Relaxed structures: F-43m SiC(110) on I4/mmm Ca4As2O(001)

3 cells of SiC(110) on 2 of Ca4As2O(001), with [001] along [010]; the film is strained by +4.1% and −1.8% in the plane and −0.9% along its normal. The learned potential PET-MAD placed the film on the substrate, for up to three pairs of terminations. DFT then relaxed up to 6 Å on each side of the interface, with the rest of the substrate held and the rest of the film rigid, and the same atoms of each slab alone.

The interface (12 As, 36 C, 24 Ca, 6 O and 36 Si atoms), relaxed in r2SCAN+rVV10:
114
Lattice="4.5304 0 0 0 9.0607 0 0 0 53.76" pbc="T T F"
Ca 0.002 0.004 7.332
Ca 0.002 4.535 7.332
As 2.263 2.263 7.737
As 2.263 6.793 7.737
Ca 2.263 0 9.849
Ca 2.263 4.531 9.849
O 4.53 4.529 9.802
O 4.53 9.06 9.802
Ca 4.527 2.265 9.852
Ca 4.527 6.795 9.852
As 2.265 2.265 11.95
As 2.265 6.795 11.95
Ca 0 0 12.479
Ca 0 4.53 12.479
Ca 2.265 2.265 14.895
Ca 2.265 6.795 14.895
As 0 0 15.424
As 0 4.53 15.424
Ca 2.265 0 17.527
Ca 0 2.265 17.527
O 2.265 2.265 17.527
Ca 2.265 4.53 17.527
Ca 0 6.795 17.527
O 2.265 6.795 17.527
As 0 0 19.629
As 0 4.53 19.629
Ca 2.265 2.265 20.159
Ca 2.265 6.795 20.159
Ca 0 0 22.574
Ca 0 4.53 22.574
As 2.265 2.265 23.103
As 2.265 6.795 23.103
O 0.006 4.53 25.009
Ca 2.266 4.53 25.084
Ca 2.248 0 25.242
O 4.513 0 25.178
Ca 0.007 2.265 25.165
Ca 0.007 6.795 25.165
As 2.309 2.4 27.279
As 2.309 6.66 27.279
Ca 4.427 4.53 27.583
Ca 4.396 0 27.898
Si 1.682 2.963 29.736
Si 1.682 6.098 29.736
C 0.644 1.463 29.824
C 0.736 4.531 29.767
C 0.644 7.598 29.824
Si 1.561 0 30.19
C 2.933 3.018 31.199
Si 4.074 4.531 31.186
C 2.933 6.043 31.199
C 2.958 0 31.337
Si 4.047 1.525 31.277
Si 4.047 7.536 31.277
C 0.645 1.522 32.823
Si 1.785 3.032 32.765
C 0.638 4.531 32.774
Si 1.785 6.029 32.765
C 0.645 7.54 32.822
Si 1.76 0 32.87
C 2.926 0 34.341
Si 4.051 1.524 34.331
C 2.912 3.026 34.307
Si 4.058 4.531 34.306
C 2.912 6.035 34.307
Si 4.051 7.537 34.33
Si 1.784 0 35.849
C 0.648 1.51 35.849
Si 1.784 3.02 35.849
C 0.648 4.53 35.849
Si 1.784 6.041 35.849
C 0.648 7.551 35.849
C 2.913 0 37.374
Si 4.05 1.51 37.374
C 2.913 3.02 37.374
Si 4.05 4.531 37.374
C 2.913 6.041 37.374
Si 4.05 7.551 37.374
Si 1.784 0 38.899
C 0.648 1.51 38.898
Si 1.784 3.02 38.899
C 0.648 4.53 38.898
Si 1.784 6.041 38.899
C 0.648 7.551 38.898
C 2.913 0 40.423
Si 4.05 1.51 40.423
C 2.913 3.02 40.423
Si 4.05 4.531 40.423
C 2.913 6.041 40.423
Si 4.05 7.551 40.423
Si 1.788 0 41.946
C 0.653 1.51 41.943
Si 1.788 3.02 41.946
C 0.653 4.53 41.943
Si 1.788 6.04 41.946
C 0.653 7.55 41.943
Si 4.047 1.509 43.444
Si 4.047 4.53 43.444
Si 4.047 7.55 43.444
C 2.909 0 43.471
C 2.909 3.02 43.471
C 2.909 6.04 43.471
C 0.678 1.508 45.01
Si 1.784 3.017 45.045
C 0.678 4.528 45.01
Si 1.784 6.037 45.045
C 0.678 7.548 45.01
Si 1.784 9.058 45.045
Si 3.824 1.507 46.233
Si 3.824 4.528 46.233
Si 3.824 7.548 46.233
C 2.962 3.016 46.47
C 2.962 6.036 46.47
C 2.962 9.057 46.47

The strained slab of F-43m SiC(110) alone (36 C and 36 Si atoms), relaxed in r2SCAN+rVV10:
72
Lattice="4.5304 0 0 0 9.0607 0 0 0 30.24" pbc="T T F"
C 0.699 1.513 6.775
C 0.7 4.533 6.774
C 0.699 7.553 6.774
Si 1.578 0.002 6.996
Si 1.578 3.023 6.996
Si 1.578 6.043 6.996
C 2.948 0.002 8.236
Si 4.052 1.513 8.196
C 2.949 3.023 8.236
Si 4.054 4.533 8.197
C 2.949 6.042 8.236
Si 4.053 7.553 8.196
Si 1.769 0.002 9.794
C 0.633 1.512 9.78
Si 1.769 3.022 9.794
C 0.632 4.532 9.783
Si 1.768 6.043 9.793
C 0.632 7.553 9.781
C 2.91 0.002 11.305
Si 4.047 1.512 11.302
C 2.91 3.022 11.305
Si 4.045 4.533 11.304
C 2.908 6.043 11.304
Si 4.046 7.553 11.303
Si 1.776 0.002 12.833
C 0.64 1.512 12.833
Si 1.776 3.022 12.833
C 0.64 4.532 12.833
Si 1.776 6.042 12.833
C 0.64 7.552 12.833
C 2.905 0.002 14.358
Si 4.041 1.512 14.358
C 2.905 3.022 14.358
Si 4.041 4.532 14.358
C 2.905 6.042 14.358
Si 4.041 7.552 14.358
Si 1.776 0.002 15.883
C 0.64 1.512 15.882
Si 1.776 3.022 15.883
C 0.64 4.532 15.882
Si 1.776 6.042 15.883
C 0.64 7.552 15.882
C 2.905 0.002 17.407
Si 4.041 1.512 17.407
C 2.905 3.022 17.407
Si 4.041 4.532 17.407
C 2.905 6.042 17.407
Si 4.041 7.552 17.407
Si 1.779 0.001 18.93
C 0.644 1.512 18.927
Si 1.779 3.022 18.93
C 0.644 4.532 18.927
Si 1.779 6.042 18.93
C 0.644 7.552 18.927
Si 4.038 1.511 20.428
Si 4.038 4.531 20.428
Si 4.038 7.551 20.428
C 2.901 0.001 20.455
C 2.901 3.022 20.455
C 2.901 6.042 20.455
C 0.67 1.509 21.994
Si 1.776 3.019 22.029
C 0.67 4.529 21.994
Si 1.776 6.039 22.029
C 0.67 7.55 21.994
Si 1.776 9.059 22.029
Si 3.815 1.509 23.217
Si 3.815 4.529 23.217
Si 3.815 7.55 23.217
C 2.954 3.018 23.454
C 2.954 6.038 23.454
C 2.954 9.058 23.454
